Relaxed surfaces of NaGe2Pd3 (P6/mmm)

Miller indices refer to the conventional cell with roughly a = 5.8 Å, c = 3.7 Å. A slab's termination, or an adsorbate's site, needn't be the most stable one. Unless it was free, the lattice is the bulk crystal's, which may come from another functional.

A (20-21) slab (24 Ge, 12 Na and 36 Pd atoms), relaxed in r2SCAN with the first 26 atoms held:
72
Lattice="9.5271 0 0 -3.3878 10.8456 0 0 0 27.2333" pbc="T T F"
Na 6.139 1.918 11.548
Na 4.445 7.341 11.548
Ge 1.376 0.43 12.237
Ge -0.318 5.853 12.237
Pd 2.911 2.397 12.582
Pd 2.064 5.109 12.582
Pd 6.827 5.109 12.582
Pd 1.217 7.82 12.582
Pd 0.37 10.531 12.582
Pd 5.133 10.531 12.582
Ge 4.445 4.365 12.927
Ge 2.751 9.787 12.927
Na -0.318 2.877 13.617
Na -2.012 8.299 13.617
Ge 4.445 1.389 14.306
Ge 2.751 6.811 14.306
Pd 2.064 0.645 14.651
Pd 6.827 0.645 14.651
Pd 5.98 3.356 14.651
Pd 0.37 6.067 14.651
Pd 5.133 6.067 14.651
Pd 4.286 8.779 14.651
Ge 7.515 5.323 14.996
Ge 5.821 10.746 14.996
Na 2.751 3.835 15.686
Na 1.058 9.258 15.686
Na -3.348 10.844 7.574
Ge 3.351 3.963 7.915
Ge 1.664 9.462 7.903
Ge 8.095 2.582 8.417
Ge 6.43 7.879 8.427
Pd 6.548 0.583 8.628
Pd 4.781 5.987 8.629
Pd 4.021 8.661 8.623
Pd 1.091 3.247 8.655
Pd 5.68 3.224 8.651
Pd -0.619 8.776 8.652
Na 1.466 6.4 9.34
Na 3.322 1.03 9.479
Pd 3.483 4.069 10.345
Pd 1.786 9.475 10.328
Pd -0.322 1.376 10.388
Pd -1.157 4.096 10.406
Ge 5.952 4.852 10.36
Pd -1.976 6.817 10.419
Pd -2.871 9.515 10.379
Ge 4.23 10.242 10.387
Ge 1.186 3.337 11.029
Ge -0.512 8.789 11.027
Ge 7.709 2.387 16.206
Ge 6.011 7.839 16.204
Ge 2.967 0.934 16.846
Pd -0.355 4.359 16.815
Pd -1.173 7.08 16.827
Pd -2.008 9.8 16.846
Pd 0.541 1.66 16.854
Pd 5.411 1.701 16.905
Ge 1.244 6.324 16.874
Pd 3.714 7.107 16.888
Na 3.875 10.146 17.754
Na 5.731 4.776 17.893
Pd 7.815 2.4 18.581
Pd 3.176 2.515 18.611
Pd 2.416 5.188 18.604
Pd 6.106 7.929 18.578
Pd 1.516 7.952 18.582
Pd 0.649 10.593 18.606
Ge 0.767 3.297 18.807
Ge -0.899 8.594 18.816
Ge 5.533 1.714 19.33
Ge 3.846 7.213 19.318
Na 1.017 0.332 19.659
